Relaxed crystal structures

Na2PrIO6 (P21/c), relaxed in r2SCAN:
{"group": "P2_1/c", "cell": {"a": 5.652, "b": 5.83, "c": 9.876, "beta": 124.76}, "sites": [["Na", "4e", 0.2565, 0.0415, 0.7453], ["Pr", "2a", 0, 0, 0], ["I", "2d", 0.5, 0, 0.5], ["O", "4e", 0.1799, 0.0456, 0.2826], ["O", "4e", 0.2764, 0.6744, 0.0461], ["O", "4e", 0.3984, 0.2343, 0.0632]]}

NaTaO2 (P63/mmc), relaxed in r2SCAN:
{"group": "P6_3/mmc", "cell": {"a": 2.941, "c": 11.54}, "sites": [["Na", "2a", 0, 0, 0], ["Ta", "2d", "1/3", "2/3", 0.75], ["O", "4f", "1/3", "2/3", 0.1361]]}

NaLiTa2O4 (P-3m1), relaxed in r2SCAN:
{"group": "P-3m1", "cell": {"a": 2.915, "c": 11.014}, "sites": [["Na", "1a", 0, 0, 0], ["Li", "1b", 0, 0, 0.5], ["Ta", "2d", "1/3", "2/3", 0.7371], ["O", "2d", "1/3", "2/3", 0.1429], ["O", "2d", "1/3", "2/3", 0.3834]]}

NaIrO2 (R-3m), relaxed in r2SCAN:
{"group": "R-3m", "cell": {"a": 3.214, "c": 14.822}, "sites": [["Na", "3a", 0, 0, 0], ["Ir", "3b", 0, 0, 0.5], ["O", "6c", 0, 0, 0.2309]]}

NaAuO2 (C2/m), relaxed in r2SCAN:
{"group": "C2/m", "cell": {"a": 6.546, "b": 3.016, "c": 6.503, "beta": 124.12}, "sites": [["Au", "2a", 0, 0, 0], ["Na", "2d", 0, 0.5, 0.5], ["O", "4i", 0.3413, 0, 0.7526]]}

KNaAu2O4 (C2/m), relaxed in r2SCAN:
{"group": "C2/m", "cell": {"a": 6.959, "b": 3.045, "c": 12.892, "beta": 119.4}, "sites": [["Na", "2a", 0, 0, 0], ["K", "2c", 0, 0, 0.5], ["Au", "4i", 0.9855, 0, 0.2335], ["O", "4i", 0.4026, 0, 0.1163], ["O", "4i", 0.5665, 0, 0.3501]]}

NaAuO2 (P21/c), relaxed in r2SCAN:
{"group": "P2_1/c", "cell": {"a": 5.432, "b": 7.117, "c": 5.552, "beta": 99.54}, "sites": [["Na", "4e", 0.2299, 0.1223, 0.4925], ["Au", "4e", 0.2782, 0.6292, 0.5085], ["O", "4e", 0.075, 0.6921, 0.7721], ["O", "4e", 0.4928, 0.0553, 0.2251]]}

NaAuO2 (Cmcm), relaxed in r2SCAN:
{"group": "Cmcm", "cell": {"a": 3.013, "b": 6.52, "c": 10.844}, "sites": [["Na", "4a", 0, 0, 0], ["Au", "4c", 0, 0.795, 0.25], ["O", "8f", 0, 0.2976, 0.1264]]}

NaAuO2 (I41/amd), relaxed in r2SCAN:
{"group": "I4_1/amd", "origin": 2, "cell": {"a": 5.977, "c": 10.976}, "sites": [["Na", "8e", 0, 0.25, 0.2476], ["Au", "8c", 0, 0, 0], ["O", "16g", 0.2466, 0.4966, 0.875]]}
